Relaxed point defects in ZnInSbTe (R3m)

Each is one defect in a periodic cell, named by the atoms that it adds and removes. Nearby atoms may have rearranged, and its site needn't be the most stable one. Unless it was free, the lattice is the bulk crystal's, which may come from another functional.

One interstitial Sb atom (In12Sb13Te12Zn12, charge +2, atomic moments summing to 0.5 μB), relaxed in r2SCAN+rVV10:
49
Lattice="-8.957 2.5857 -7.2735 -2.2392 -9.0498 -7.2735 -11.1962 1.2928 7.2735" pbc="T T T"
Sb -11.106 -6.421 -11.948
In -11.159 -3.861 -10.866
Te -6.732 -3.894 -8.201
Te -4.457 -7.751 -8.076
Te -15.704 -4.022 -8.132
Te -11.195 -3.885 -8.057
Te -8.938 0.006 -8.081
Zn -8.921 -5.157 -7.354
Zn -11.207 -1.273 -7.395
Zn -17.942 -5.263 -7.282
Zn -13.447 -5.196 -7.26
Zn -4.543 -5.162 -7.33
Sb -15.791 -1.367 -4.852
Sb -11.45 -1.141 -4.793
Sb -13.432 2.271 -4.788
Sb -17.889 -5.266 -4.677
Sb -8.957 -5.18 -4.711
Sb -4.459 -5.193 -4.692
Sb -13.359 -5.085 -4.656
Sb -6.699 -1.283 -4.705
Sb -20.204 -1.222 -4.66
In -4.097 -2.392 -3.895
In -18.007 -2.651 -3.795
In -6.719 -6.883 -3.746
In -13.576 -2.525 -3.672
In -9.329 -2.385 -3.704
In -15.7 1.133 -3.675
In -11.064 1.367 -3.667
In -11.208 -6.448 -3.565
In -15.582 -6.331 -3.622
In -6.685 1.294 -3.586
Sb -6.771 -3.877 -3.382
Te -4.428 -2.563 -1.001
Te -11.167 1.313 -0.868
Te -11.184 -6.45 -0.767
Te -13.498 -2.56 -0.839
Te -9.111 -2.522 -0.823
Te -15.683 1.227 -0.842
Te -6.714 1.285 -0.78
Zn -6.778 -3.903 -0.24
Zn -17.935 -0.071 -0.073
Zn -13.407 0.015 -0.067
Zn -4.454 -0.036 -0.114
Zn -11.298 -3.855 0.013
Zn -8.99 0.017 0.031
Zn -20.139 3.876 -0.008
Sb -13.084 0.2 2.515
Sb -8.831 0.051 2.63
In -11.019 -1.268 3.645

One interstitial Sb atom (In12Sb13Te12Zn12, charge -2, atomic moments summing to 0.5 μB), loosely relaxed in r2SCAN+rVV10:
49
Lattice="-8.957 2.5857 -7.2735 -2.2392 -9.0498 -7.2735 -11.1962 1.2928 7.2735" pbc="T T T"
Sb -11.289 -6.003 -11.716
In -8.816 -4.695 -9.747
Te -4.546 -7.813 -8.055
Te -9.109 0.013 -8.062
Te -11.348 -3.939 -7.986
Te -15.692 -3.806 -8.042
Zn -13.531 -5.179 -7.169
Zn -17.943 -5.005 -7.181
Zn -11.329 -1.385 -7.209
Sb -6.98 -4.3 -6.959
Zn -9.103 2.533 -7.017
Zn -9.432 -5.472 -6.949
Zn -4.566 -5.434 -6.771
Sb -15.413 -1.067 -4.942
Sb -6.709 -1.407 -4.786
Sb -13.483 2.685 -4.659
Sb -13.463 -5.165 -4.56
Sb -18.031 -5.043 -4.552
In -17.917 -2.178 -4.624
Sb -11.248 -1.216 -4.607
Sb -8.982 -5.379 -4.369
Sb -3.8 -5.596 -4.275
In -4.46 -2.864 -3.914
In -9.027 -2.649 -3.804
In -6.966 1.222 -3.819
In -15.714 1.419 -3.662
In -11.166 1.423 -3.726
In -15.77 -6.384 -3.617
In -6.425 -6.367 -3.647
In -13.468 -2.561 -3.606
In -11.319 -6.59 -3.499
Te -17.156 -1.646 -1.877
Te -4.416 -2.522 -1.031
Te -9.047 -2.639 -0.897
Te -13.604 -2.563 -0.781
Te -6.898 1.115 -0.84
Te -11.271 1.309 -0.836
Te -15.627 1.567 -0.809
Te -11.34 -6.487 -0.692
Zn -6.625 -3.749 -0.261
Zn -17.957 0.215 -0.136
Zn -11.371 -3.837 -0.039
Zn -9.113 -0.107 -0.002
Zn -4.573 -0.025 0.001
Zn -13.485 0.053 0.007
Sb -11.628 -3.953 2.588
Sb -9.107 -0.072 2.632
Sb -13.529 0.083 2.613
In -11.356 -1.371 3.599

One interstitial In atom (In13Sb12Te12Zn12, charge +3), relaxed in r2SCAN+rVV10:
49
Lattice="-8.957 2.5857 -7.2735 -2.2392 -9.0498 -7.2735 -11.1962 1.2928 7.2735" pbc="T T T"
Sb -11.225 -6.477 -11.945
In -10.936 -3.965 -10.837
Te -6.754 -3.903 -8.222
Te -4.487 -7.805 -8.086
Te -15.695 -3.904 -8.082
Te -11.233 -3.872 -8.055
Te -8.999 0.014 -8.085
Zn -17.922 -5.226 -7.293
Zn -13.471 -5.209 -7.288
Zn -9.052 -5.227 -7.273
Zn -11.234 -1.276 -7.289
In -6.67 -3.847 -5.344
Sb -17.817 -5.21 -4.678
Sb -13.407 -5.126 -4.676
Sb -15.611 -1.258 -4.718
Sb -20.127 -1.187 -4.675
Sb -11.261 -1.25 -4.684
Sb -13.428 2.5 -4.683
Sb -4.34 -5.285 -4.604
Sb -9.017 -5.206 -4.597
Sb -6.745 -1.111 -4.607
In -17.87 -2.567 -3.943
In -6.686 -6.613 -3.622
In -15.589 -6.478 -3.634
In -13.445 -2.573 -3.638
In -9.063 -2.484 -3.618
In -4.382 -2.526 -3.641
In -15.67 1.276 -3.641
In -11.196 1.289 -3.599
In -6.67 1.564 -3.559
In -11.363 -6.555 -3.54
Te -11.194 -6.464 -0.752
Te -13.464 -2.587 -0.817
Te -8.984 -2.593 -0.805
Te -4.513 -2.612 -0.843
Te -15.688 1.26 -0.82
Te -11.211 1.276 -0.795
Te -6.724 1.257 -0.778
Zn -15.63 -3.959 -0.027
Zn -11.239 -3.864 -0.015
Zn -6.752 -3.905 -0.049
Zn -4.477 -0.052 -0.013
Zn -13.454 -0.014 -0.033
Zn -8.996 -0.017 -0.008
Zn -17.958 0.074 -0.03
Sb -13.386 0.025 2.568
Sb -8.899 0.009 2.603
In -11.16 -1.208 3.641
Zn -11.197 1.288 7.26

Zn in place of one Te atom (In12Sb12Te11Zn13, charge -2), relaxed in r2SCAN+rVV10:
48
Lattice="-8.957 2.5857 -7.2735 -2.2392 -9.0498 -7.2735 -11.1962 1.2928 7.2735" pbc="T T T"
Sb -11.314 -6.53 -11.865
In -11.104 -3.882 -11.034
Te -4.55 -7.784 -8.195
Te -6.77 -3.907 -8.168
Te -9.013 -0.055 -8.207
Te -15.57 -3.927 -8.08
Te -11.193 -3.908 -8.143
Zn -18.087 -5.122 -7.782
Zn -8.993 -5.203 -7.259
Zn -11.192 -1.323 -7.273
Zn -9.061 2.534 -7.242
Zn -13.355 -5.246 -7.112
Sb -17.907 -5.141 -4.952
Sb -4.42 -5.18 -4.712
Sb -15.666 -1.289 -4.689
Sb -6.699 -1.232 -4.711
Sb -8.896 -5.143 -4.602
Sb -11.215 -1.325 -4.645
Sb -13.461 2.566 -4.643
Sb -13.064 -5.4 -4.457
In -15.604 -6.401 -3.845
In -13.474 -2.73 -3.783
In -17.933 -2.606 -3.791
In -15.815 1.33 -3.778
In -6.672 1.38 -3.762
In -6.626 -6.465 -3.674
In -4.498 -2.592 -3.704
In -8.899 -2.518 -3.662
In -11.277 1.232 -3.557
In -10.645 -6.081 -2.588
Te -13.497 -2.609 -0.911
Te -15.693 1.23 -0.91
Te -6.728 1.296 -0.87
Te -4.492 -2.603 -0.844
Te -8.952 -2.509 -0.795
Te -11.262 1.227 -0.726
Zn -11.3 -4.175 -0.47
Zn -11.421 -6.747 -0.171
Zn -15.707 -3.922 -0.065
Zn -17.962 0.001 -0.065
Zn -6.759 -3.902 -0.025
Zn -13.551 -0.091 0.001
Zn -4.497 -0.002 0.003
Zn -8.953 0.06 0.176
Sb -11.163 -3.909 2.317
Sb -13.45 -0.021 2.603
Sb -8.957 0.444 2.828
In -11.087 -1.273 3.415

Zn in place of one Te atom (In12Sb12Te11Zn13, charge -4), loosely relaxed in r2SCAN+rVV10:
48
Lattice="-8.957 2.5857 -7.2735 -2.2392 -9.0498 -7.2735 -11.1962 1.2928 7.2735" pbc="T T T"
Sb -11.214 -6.487 -12.118
In -11.097 -3.882 -11.082
Te -15.607 -3.895 -8.158
Te -11.191 -3.937 -8.197
Te -6.757 -3.91 -8.178
Te -4.512 -7.792 -8.14
Te -8.993 -0.035 -8.144
Zn -18.126 -5.033 -7.631
Zn -11.192 -1.356 -7.302
Zn -13.445 -5.22 -7.161
Zn -8.974 -5.194 -7.143
Zn -20.161 -3.878 -6.666
Sb -17.789 -5.205 -4.861
Sb -4.474 -5.201 -4.718
Sb -15.644 -1.284 -4.678
Sb -11.196 -1.335 -4.673
Sb -6.736 -1.285 -4.717
Sb -13.456 2.589 -4.671
Sb -13.019 -5.467 -4.558
Sb -9.294 -5.39 -4.52
In -15.529 -6.395 -3.754
In -6.809 -6.388 -3.772
In -13.443 -2.793 -3.816
In -8.926 -2.73 -3.777
In -17.943 -2.611 -3.819
In -4.47 -2.587 -3.761
In -15.847 1.379 -3.822
In -6.662 1.368 -3.803
In -11.183 1.284 -3.693
In -11.174 -6.461 -2.015
Te -13.45 -2.629 -0.921
Te -4.478 -2.595 -0.882
Te -8.922 -2.538 -0.89
Te -15.711 1.29 -0.925
Te -6.754 1.308 -0.922
Te -11.271 1.232 -0.836
Zn -13.2 -7.639 -0.385
Zn -11.17 -4.141 -0.378
Zn -15.689 -3.905 -0.073
Zn -13.552 -0.075 -0.056
Zn -17.929 -0.013 -0.073
Zn -6.743 -3.91 -0.025
Zn -4.518 0.016 -0.024
Zn -8.992 -0.008 0.112
Sb -11.153 -3.77 2.408
Sb -13.417 -0.001 2.574
Sb -8.985 0.513 2.71
In -11.043 -1.213 3.515

Zn in place of one Te atom (In12Sb12Te11Zn13, charge +1, atomic moments summing to 0.5 μB), loosely relaxed in r2SCAN+rVV10:
48
Lattice="-8.957 2.5857 -7.2735 -2.2392 -9.0498 -7.2735 -11.1962 1.2928 7.2735" pbc="T T T"
Sb -11.065 -6.425 -12.032
In -11.232 -3.845 -11.014
Te -11.196 -3.907 -8.158
Te -8.954 -0.06 -8.204
Te -4.522 -7.779 -8.148
Te -15.688 -3.923 -8.095
Te -6.781 -3.919 -8.098
Zn -20.086 -4.429 -7.749
Zn -13.415 -5.214 -7.304
Zn -4.526 -5.199 -7.288
Zn -15.698 -1.34 -7.272
Zn -11.236 -1.34 -7.315
Zn -17.8 -5.345 -7.207
Zn -9.027 -5.201 -7.161
Sb -13.343 -5.188 -4.677
Sb -4.521 -5.153 -4.688
Sb -20.134 -1.352 -4.712
Sb -15.7 -1.256 -4.673
Sb -11.159 -1.291 -4.709
Sb -6.71 -1.31 -4.698
Sb -13.408 2.595 -4.686
Sb -17.842 -5.22 -4.604
Sb -9.086 -5.246 -4.505
In -13.443 -2.567 -3.795
In -11.138 1.312 -3.793
In -15.567 -6.49 -3.725
In -6.746 -6.46 -3.681
In -17.89 -2.618 -3.683
In -8.937 -2.609 -3.71
In -4.442 -2.56 -3.725
In -15.687 1.343 -3.732
In -6.662 1.25 -3.681
In -11.326 -6.377 -3.142
Te -13.501 -2.579 -0.925
Te -4.497 -2.614 -0.875
Te -15.646 1.217 -0.878
Te -11.177 1.299 -0.924
Te -8.91 -2.487 -0.838
Te -6.728 1.311 -0.837
Zn -13.413 -0.007 -0.052
Zn -11.211 -3.369 0.049
Zn -0.258 -0.17 -0.048
Zn -17.899 -0.03 -0.03
Zn -4.528 -0.044 -0.009
Zn -8.967 0.129 0.063
Sb -13.381 -0.019 2.555
Sb -8.934 0.206 2.702
In -11.106 -1.3 3.47

Zn in place of one Te atom (In12Sb12Te11Zn13, charge -3, atomic moments summing to 0.6 μB), loosely relaxed in r2SCAN+rVV10:
48
Lattice="-8.957 2.5857 -7.2735 -2.2392 -9.0498 -7.2735 -11.1962 1.2928 7.2735" pbc="T T T"
Sb -11.112 -6.426 -12.186
In -11.118 -3.862 -11.046
Te -4.537 -7.788 -8.167
Te -11.195 -3.947 -8.165
Te -8.999 -0.051 -8.168
Te -15.605 -3.915 -8.114
Te -6.778 -3.927 -8.133
Zn -18.116 -5.049 -7.665
Zn -11.199 -1.358 -7.303
Zn -13.421 -5.247 -7.16
Zn -9 -5.211 -7.107
Zn -20.155 -3.882 -6.751
Sb -17.833 -5.197 -4.856
Sb -4.479 -5.196 -4.709
Sb -15.666 -1.298 -4.669
Sb -11.189 -1.322 -4.677
Sb -6.734 -1.297 -4.71
Sb -13.45 2.592 -4.676
Sb -13.023 -5.454 -4.528
Sb -9.257 -5.358 -4.438
In -15.54 -6.39 -3.786
In -13.449 -2.764 -3.802
In -17.955 -2.623 -3.772
In -4.459 -2.582 -3.756
In -11.136 1.318 -3.789
In -6.66 1.334 -3.77
In -15.831 1.358 -3.808
In -6.783 -6.403 -3.726
In -8.931 -2.692 -3.73
In -11.188 -6.468 -2.084
Te -13.452 -2.621 -0.911
Te -4.49 -2.605 -0.879
Te -15.706 1.281 -0.917
Te -11.229 1.258 -0.894
Te -6.768 1.307 -0.891
Te -8.943 -2.533 -0.845
Zn -13.231 -7.653 -0.503
Zn -11.182 -4.129 -0.388
Zn -15.689 -3.914 -0.067
Zn -13.517 -0.055 -0.08
Zn -17.937 -0.015 -0.069
Zn -6.752 -3.916 -0.016
Zn -4.527 0.007 -0.027
Zn -9.003 0.019 0.114
Sb -11.165 -3.808 2.421
Sb -13.408 0.007 2.552
Sb -8.988 0.485 2.74
In -11.056 -1.224 3.486

Zn in place of one Sb atom (In12Sb11Te12Zn13, charge +1), loosely relaxed in r2SCAN+rVV10:
48
Lattice="-8.957 2.5857 -7.2735 -2.2392 -9.0498 -7.2735 -11.1962 1.2928 7.2735" pbc="T T T"
In -11.569 -4.446 -10.996
Te -8.918 -0.103 -8.158
Te -6.755 -3.962 -8.132
Te -15.68 -3.88 -8.144
Te -11.243 -3.857 -8.135
Te -4.424 -7.774 -8.012
Zn -17.868 -5.226 -7.295
Zn -9.056 -5.217 -7.326
Zn -4.479 -5.133 -7.253
Zn -6.679 -1.397 -7.281
Zn -13.437 -5.102 -7.189
Zn -11.219 -1.256 -7.228
Zn -8.656 2.18 -4.96
Sb -17.865 -5.242 -4.674
Sb -9.106 -5.207 -4.699
Sb -6.685 -1.56 -4.677
Sb -15.688 -1.294 -4.68
Sb -13.459 2.728 -4.675
Sb -4.428 -5.128 -4.649
Sb -13.366 -4.943 -4.579
Sb -20.374 -1.696 -4.643
Sb -11.079 -0.857 -4.62
In -11.32 -6.63 -3.772
In -6.626 1.044 -3.84
In -6.77 -6.282 -3.731
In -17.939 -2.647 -3.695
In -9.096 -2.608 -3.72
In -15.615 1.282 -3.664
In -15.553 -6.362 -3.631
In -4.328 -2.553 -3.638
In -13.308 -2.306 -3.641
In -11.049 1.863 -3.583
Te -6.783 1.266 -0.96
Te -11.175 -6.531 -0.87
Te -9.03 -2.648 -0.849
Te -4.508 -2.573 -0.813
Te -13.426 -2.535 -0.809
Te -15.664 1.25 -0.826
Te -11.169 1.373 -0.774
Zn -11.261 -3.935 0.03
Zn -6.773 -3.9 -0.03
Zn -8.967 -0.06 -0.036
Zn -13.426 0.029 0.038
Zn -4.528 0.004 -0.019
Sb -8.988 -0.201 2.592
Sb -13.309 0.09 2.654
In -11.268 -1.611 3.487
Zn -11.136 1.192 6.903

Zn in place of one Sb atom (In12Sb11Te12Zn13, charge -1), relaxed in r2SCAN+rVV10:
48
Lattice="-8.957 2.5857 -7.2735 -2.2392 -9.0498 -7.2735 -11.1962 1.2928 7.2735" pbc="T T T"
Zn -10.952 -6.303 -12.405
In -11.583 -4.202 -10.965
Te -4.483 -7.725 -8.175
Te -15.72 -3.897 -8.156
Te -6.743 -3.897 -8.186
Te -8.928 -0.025 -8.177
Te -11.224 -3.814 -8.095
Zn -8.995 -5.206 -7.353
Zn -17.98 -5.166 -7.291
Zn -4.513 -5.165 -7.281
Zn -6.727 -1.335 -7.282
Zn -13.448 -5.072 -7.206
Zn -11.167 -1.23 -7.194
Sb -9.072 -5.238 -4.755
Sb -18.252 -5.245 -4.677
Sb -4.569 -5.072 -4.665
Sb -20.386 -1.541 -4.673
Sb -6.683 -1.411 -4.664
Sb -15.686 -1.296 -4.689
Sb -13.542 -4.971 -4.612
Sb -11.064 -0.926 -4.571
Sb -13.043 2.514 -4.567
In -11.369 -6.557 -3.896
In -6.808 -6.483 -3.778
In -9.017 -2.656 -3.773
In -17.989 -2.626 -3.769
In -15.853 -6.32 -3.746
In -4.356 -2.507 -3.657
In -13.31 -2.361 -3.67
In -7.206 1.132 -3.695
In -15.417 1.296 -3.669
In -10.458 1.708 -3.383
Te -11.167 -6.443 -1.054
Te -8.993 -2.622 -0.88
Te -13.439 -2.552 -0.827
Te -4.479 -2.589 -0.817
Te -6.675 1.223 -0.824
Te -15.644 1.271 -0.822
Te -11.117 1.336 -0.637
Zn -13.364 -7.722 -0.203
Zn -11.224 -3.936 -0.012
Zn -6.754 -3.904 -0.042
Zn -8.88 -0.07 0.071
Zn -13.444 -0.011 0.068
Zn -4.404 -0.015 0.086
Sb -8.837 -0.183 2.665
Sb -13.297 0.083 2.666
In -11.16 -1.512 3.527

Zn in place of one Sb atom (In12Sb11Te12Zn13, charge -3), loosely relaxed in r2SCAN+rVV10:
48
Lattice="-8.957 2.5857 -7.2735 -2.2392 -9.0498 -7.2735 -11.1962 1.2928 7.2735" pbc="T T T"
In -11.11 -4.74 -11.147
Te -4.509 -7.765 -8.158
Te -11.197 -3.916 -8.17
Te -9.004 -0.05 -8.217
Te -15.656 -3.89 -8.149
Te -6.714 -3.856 -8.115
Zn -17.914 -5.155 -7.261
Zn -13.396 -5.175 -7.268
Zn -11.222 -1.36 -7.271
Zn -4.524 -5.204 -7.172
Zn -8.996 -5.138 -7.235
Zn -6.808 -1.276 -7.205
Zn -8.954 1.989 -5.042
Sb -13.414 -5.237 -4.657
Sb -20.311 -1.442 -4.682
Sb -15.667 -1.27 -4.676
Sb -4.188 -5.35 -4.583
Sb -17.879 -5.146 -4.648
Sb -8.839 -5.061 -4.639
Sb -11.317 -1.205 -4.649
Sb -6.724 -1.013 -4.594
Sb -13.373 2.533 -4.613
In -6.589 -6.452 -3.785
In -4.667 -2.72 -3.829
In -8.98 -2.411 -3.779
In -15.68 -6.526 -3.722
In -11.079 -6.435 -3.75
In -13.454 -2.645 -3.704
In -17.941 -2.516 -3.746
In -15.666 1.325 -3.693
In -10.959 1.452 -3.642
In -6.898 1.705 -3.612
Te -11.165 -6.453 -0.918
Te -13.452 -2.607 -0.852
Te -8.956 -2.56 -0.879
Te -4.495 -2.613 -0.91
Te -15.701 1.296 -0.838
Te -11.225 1.263 -0.775
Te -6.683 1.301 -0.752
Zn -13.431 -7.702 0.007
Zn -11.162 -3.886 0.006
Zn -6.716 -3.881 -0.027
Zn -4.467 -0.062 0.044
Zn -13.475 -0.026 0.03
Zn -8.948 0.003 0.027
Sb -13.526 -0.082 2.633
Sb -8.999 -0.022 2.636
In -11.258 -1.429 3.507

Zn in place of one Sb atom (In12Sb11Te12Zn13, charge -2, atomic moments summing to 0.5 μB), loosely relaxed in r2SCAN+rVV10:
48
Lattice="-8.957 2.5857 -7.2735 -2.2392 -9.0498 -7.2735 -11.1962 1.2928 7.2735" pbc="T T T"
Zn -10.965 -6.321 -12.329
In -11.371 -4.22 -10.948
Te -4.514 -7.746 -8.18
Te -15.705 -3.906 -8.161
Te -6.737 -3.893 -8.173
Te -8.966 -0.046 -8.182
Te -11.224 -3.843 -8.069
Zn -17.97 -5.169 -7.302
Zn -8.986 -5.189 -7.307
Zn -4.52 -5.188 -7.259
Zn -6.753 -1.327 -7.262
Zn -13.457 -5.142 -7.229
Zn -11.203 -1.266 -7.2
Sb -18.108 -5.25 -4.686
Sb -8.955 -5.168 -4.707
Sb -20.313 -1.415 -4.677
Sb -15.698 -1.308 -4.689
Sb -4.453 -5.154 -4.644
Sb -13.468 -5.06 -4.631
Sb -6.692 -1.265 -4.647
Sb -11.145 -0.998 -4.59
Sb -13.154 2.48 -4.589
In -11.225 -6.475 -3.817
In -6.719 -6.508 -3.785
In -17.984 -2.628 -3.779
In -8.99 -2.562 -3.784
In -15.763 -6.371 -3.743
In -4.456 -2.565 -3.702
In -13.354 -2.445 -3.698
In -15.514 1.292 -3.701
In -7.114 1.324 -3.67
In -10.561 1.657 -3.52
Te -11.202 -6.467 -0.987
Te -8.99 -2.601 -0.885
Te -13.452 -2.577 -0.842
Te -4.499 -2.597 -0.843
Te -15.677 1.267 -0.845
Te -6.696 1.25 -0.795
Te -11.179 1.299 -0.713
Zn -11.215 -3.932 -0.017
Zn -6.758 -3.908 -0.039
Zn -8.937 -0.039 0.047
Zn -13.457 -0.013 0.051
Zn -4.453 -0.019 0.075
Sb -8.874 -0.077 2.645
Sb -13.374 0.036 2.656
In -11.155 -1.409 3.529
Zn -11.221 1.268 7.188

In in place of one Sb atom (In13Sb11Te12Zn12, charge -2), loosely relaxed in r2SCAN+rVV10:
48
Lattice="-8.957 2.5857 -7.2735 -2.2392 -9.0498 -7.2735 -11.1962 1.2928 7.2735" pbc="T T T"
In -11.233 -6.476 -12.129
In -11.076 -4.063 -10.941
Te -4.527 -7.764 -8.185
Te -8.987 -0.043 -8.183
Te -15.669 -3.887 -8.146
Te -11.191 -3.865 -8.068
Te -6.711 -3.876 -8.143
Zn -17.93 -5.162 -7.301
Zn -13.438 -5.18 -7.278
Zn -8.957 -5.178 -7.274
Zn -6.764 -1.302 -7.251
Zn -4.509 -5.212 -7.249
Zn -11.219 -1.296 -7.238
Sb -17.905 -5.183 -4.693
Sb -13.407 -5.198 -4.67
Sb -8.821 -5.096 -4.675
Sb -20.15 -1.266 -4.687
Sb -15.667 -1.287 -4.683
Sb -4.341 -5.229 -4.64
Sb -11.253 -1.238 -4.626
Sb -6.696 -1.142 -4.641
Sb -13.413 2.502 -4.623
In -6.621 -6.511 -3.751
In -11.076 -6.385 -3.751
In -8.942 -2.482 -3.751
In -15.678 -6.474 -3.74
In -17.908 -2.585 -3.747
In -13.443 -2.614 -3.701
In -4.582 -2.645 -3.734
In -15.707 1.304 -3.704
In -6.833 1.49 -3.662
In -11.058 1.369 -3.622
Te -11.183 -6.453 -0.927
Te -13.453 -2.607 -0.851
Te -8.958 -2.574 -0.873
Te -4.494 -2.595 -0.866
Te -15.7 1.284 -0.855
Te -11.239 1.263 -0.767
Te -6.7 1.283 -0.793
Zn -11.19 -3.897 -0.021
Zn -6.725 -3.884 -0.025
Zn -13.483 -0.03 0.021
Zn -8.962 -0.002 0.003
Zn -4.485 -0.021 0.041
Sb -13.502 -0.035 2.626
Sb -8.967 0.05 2.611
In -11.207 -1.276 3.538
Zn -11.22 1.275 7.189

In in place of one Sb atom (In13Sb11Te12Zn12, charge -1, atomic moments summing to 0.6 μB), relaxed in r2SCAN+rVV10:
48
Lattice="-8.957 2.5857 -7.2735 -2.2392 -9.0498 -7.2735 -11.1962 1.2928 7.2735" pbc="T T T"
In -11.193 -6.451 -12.21
In -11.247 -4.072 -10.896
Te -4.523 -7.739 -8.217
Te -8.967 -0.051 -8.215
Te -15.688 -3.886 -8.133
Te -6.71 -3.875 -8.135
Te -11.194 -3.847 -8.05
Zn -17.963 -5.16 -7.302
Zn -8.952 -5.176 -7.282
Zn -4.497 -5.2 -7.266
Zn -11.194 -1.256 -7.257
Zn -6.752 -1.298 -7.262
Zn -13.442 -5.137 -7.25
Sb -18.028 -5.175 -4.692
Sb -4.399 -5.161 -4.652
Sb -13.443 -5.121 -4.652
Sb -8.909 -5.146 -4.681
Sb -20.213 -1.384 -4.69
Sb -15.654 -1.279 -4.682
Sb -11.153 -1.191 -4.635
Sb -6.674 -1.221 -4.65
Sb -13.32 2.57 -4.635
In -11.174 -6.45 -3.78
In -15.743 -6.412 -3.775
In -6.665 -6.445 -3.729
In -17.912 -2.583 -3.726
In -8.912 -2.553 -3.728
In -4.486 -2.585 -3.715
In -13.394 -2.533 -3.686
In -15.606 1.306 -3.686
In -6.922 1.356 -3.625
In -11.041 1.377 -3.539
Te -11.208 -6.473 -0.953
Te -8.967 -2.597 -0.859
Te -4.484 -2.588 -0.852
Te -13.44 -2.589 -0.843
Te -15.681 1.289 -0.845
Te -6.686 1.272 -0.781
Te -11.192 1.293 -0.722
Zn -11.207 -3.931 -0.027
Zn -6.727 -3.887 -0.025
Zn -13.476 -0.024 0.023
Zn -8.925 -0.027 0.023
Zn -4.442 -0.016 0.017
Sb -13.422 0.01 2.622
Sb -8.916 -0.031 2.621
In -11.186 -1.373 3.499
Zn -11.247 1.259 7.099

In in place of one Zn atom (In25Sb24Te24Zn23, charge +1), relaxed in r2SCAN+rVV10:
96
Lattice="13.4355 7.757 0 13.4355 -7.757 0 -4.4785 5.1713 -14.5471" pbc="T T T"
In 22.38 5.162 -14.489
Sb 2.247 1.3 -11.955
Sb 6.709 1.31 -11.95
Sb 11.214 1.307 -11.955
Sb 15.675 1.297 -11.956
Sb 0.02 5.188 -11.952
Sb 4.485 5.182 -11.951
Sb 8.961 5.177 -11.954
Sb 13.443 5.173 -11.958
Sb 17.904 5.189 -11.947
Sb 6.723 9.041 -11.948
Sb 11.203 9.039 -11.949
Sb 8.962 -2.58 -11.715
In 4.485 0.011 -10.961
In 13.445 0.008 -10.962
In 2.262 3.879 -10.966
In 6.728 3.902 -10.96
In 11.206 3.898 -10.968
In 15.673 3.874 -10.963
In 4.472 7.76 -10.959
In 8.967 7.757 -10.96
In 13.462 7.752 -10.968
In 8.966 0.094 -10.941
In -2.153 3.842 -10.944
In 20.088 3.844 -10.937
Te 11.2 -3.89 -8.11
Te 4.476 -0.005 -8.124
Te 8.955 0.005 -8.11
Te 13.432 -0.011 -8.127
Te 17.908 -0.008 -8.122
Te 2.241 3.871 -8.127
Te 6.718 3.88 -8.124
Te 11.196 3.873 -8.128
Te 15.669 3.868 -8.123
Te 20.143 3.871 -8.106
Te 8.956 7.75 -8.121
Te 13.437 7.75 -8.126
Zn 6.711 -1.296 -7.289
Zn 11.192 -1.3 -7.293
Zn 15.667 -1.304 -7.292
Zn 0.006 2.574 -7.29
Zn 4.48 2.579 -7.297
Zn 8.951 2.591 -7.283
Zn 13.427 2.569 -7.296
Zn 17.9 2.569 -7.285
Zn 22.385 2.574 -7.291
Zn 6.71 6.461 -7.288
Zn 11.193 6.455 -7.296
Zn 15.673 6.452 -7.298
Sb 13.446 -5.148 -4.678
Sb 6.73 -1.284 -4.681
Sb 11.2 -1.285 -4.685
Sb 15.682 -1.286 -4.683
Sb 20.159 -1.285 -4.68
Sb 4.504 2.602 -4.688
Sb 8.965 2.596 -4.676
Sb 13.441 2.568 -4.686
Sb 17.919 2.587 -4.678
Sb 22.381 2.602 -4.682
Sb 11.191 6.465 -4.681
Sb 15.699 6.457 -4.685
In 2.261 1.299 -3.769
In 24.638 1.305 -3.767
In 13.448 5.166 -3.77
In 8.971 -2.573 -3.703
In 13.446 -2.562 -3.707
In 17.924 -2.573 -3.706
In 6.736 1.298 -3.706
In 11.2 1.296 -3.703
In 15.69 1.294 -3.702
In 20.159 1.295 -3.704
In 8.957 5.177 -3.702
In 17.943 5.168 -3.705
Te 8.946 -2.578 -0.859
Te 13.433 -2.576 -0.862
Te 17.918 -2.59 -0.86
Te 2.332 1.338 -0.897
Te 6.726 1.295 -0.861
Te 11.186 1.276 -0.858
Te 15.67 1.275 -0.859
Te 20.129 1.294 -0.86
Te 24.525 1.349 -0.896
Te 13.431 5.048 -0.896
Te 8.943 5.17 -0.859
Te 17.928 5.161 -0.857
Zn 11.189 -3.824 -0.006
Zn 15.667 -3.837 -0.011
Zn 4.53 -0.032 -0.007
Zn 8.949 -0.005 -0.013
Zn 13.424 0.003 -0.014
Zn 17.902 -0.014 -0.019
Zn 22.319 -0.024 -0.001
Zn 11.133 3.839 -0.002
Zn 15.724 3.841 -0.005
Zn 6.707 3.87 -0.016
Zn 20.161 3.867 -0.014
